Relaxed crystal structures

HfGeS (P4/nmm), relaxed in r2SCAN:
{"group": "P4/nmm", "origin": 2, "cell": {"a": 3.617, "c": 7.965}, "sites": [["Hf", "2c", 0.25, 0.25, 0.2731], ["Ge", "2a", 0.75, 0.25, 0], ["S", "2c", 0.25, 0.25, 0.6201]]}

Y4GeS3 (R-3m), relaxed in r2SCAN:
{"group": "R-3m", "cell": {"a": 3.993, "c": 38.906}, "sites": [["Y", "6c", 0, 0, 0.1275], ["Y", "6c", 0, 0, 0.3751], ["Ge", "3a", 0, 0, 0], ["S", "3b", 0, 0, 0.5], ["S", "6c", 0, 0, 0.2472]]}

Y5GeS4 (I4/m), relaxed in r2SCAN:
{"group": "I4/m", "cell": {"a": 8.872, "c": 5.606}, "sites": [["Y", "2a", 0, 0, 0], ["Y", "8h", 0.201, 0.3997, 0], ["Ge", "2b", 0, 0, 0.5], ["S", "8h", 0.0999, 0.6982, 0]]}

ThGeS (I4/mmm), relaxed in r2SCAN:
{"group": "I4/mmm", "cell": {"a": 3.967, "c": 17.165}, "sites": [["Th", "4e", 0, 0, 0.1391], ["Ge", "4c", 0, 0.5, 0], ["S", "4e", 0, 0, 0.3122]]}

La4GeS3 (I4/mmm), relaxed in r2SCAN:
{"group": "I4/mmm", "cell": {"a": 5.993, "c": 12.013}, "sites": [["La", "4c", 0, 0.5, 0], ["La", "4e", 0, 0, 0.2508], ["Ge", "2a", 0, 0, 0], ["S", "2b", 0, 0, 0.5], ["S", "4d", 0, 0.5, 0.25]]}

Y4GeS3 (I4/mmm), relaxed in r2SCAN:
{"group": "I4/mmm", "cell": {"a": 5.625, "c": 11.272}, "sites": [["Y", "4c", 0, 0.5, 0], ["Y", "4e", 0, 0, 0.2488], ["Ge", "2a", 0, 0, 0], ["S", "2b", 0, 0, 0.5], ["S", "4d", 0, 0.5, 0.25]]}

Y3GeS2 (P-3m1), relaxed in r2SCAN:
{"group": "P-3m1", "cell": {"a": 4.023, "c": 9.779}, "sites": [["Y", "1a", 0, 0, 0], ["Y", "2d", "1/3", "2/3", 0.3361], ["Ge", "1b", 0, 0, 0.5], ["S", "2d", "1/3", "2/3", 0.8412]]}

GeNb3S6 (P63/mcm), relaxed in r2SCAN:
{"group": "P6_3/mcm", "cell": {"a": 5.81, "c": 13.557}, "sites": [["Ge", "2b", 0, 0, 0], ["Nb", "2a", 0, 0, 0.25], ["Nb", "4c", "1/3", "2/3", 0.25], ["S", "12k", 0.3339, 0, 0.135]]}

PdGeS (Pca21), relaxed in r2SCAN:
{"group": "Pca2_1", "cell": {"a": 5.909, "b": 5.969, "c": 5.872}, "sites": [["Pd", "4a", 0.0041, 0.2496, 0], ["Ge", "4a", 0.1089, 0.367, 0.3905], ["S", "4a", 0.1153, 0.8616, 0.1113]]}

NiGeS (Pca21), relaxed in r2SCAN:
{"group": "Pca2_1", "cell": {"a": 5.618, "b": 5.65, "c": 5.594}, "sites": [["Ni", "4a", 0.0058, 0.2372, 0], ["Ge", "4a", 0.1181, 0.628, 0.1143], ["S", "4a", 0.12, 0.1309, 0.3779]]}

Cu2HgGeS4 (I-42m), relaxed in r2SCAN:
{"group": "I-42m", "cell": {"a": 5.507, "c": 10.492}, "sites": [["Cu", "4d", 0, 0.5, 0.25], ["Hg", "2a", 0, 0, 0], ["Ge", "2b", 0, 0, 0.5], ["S", "8i", 0.2251, 0.2251, 0.365]]}
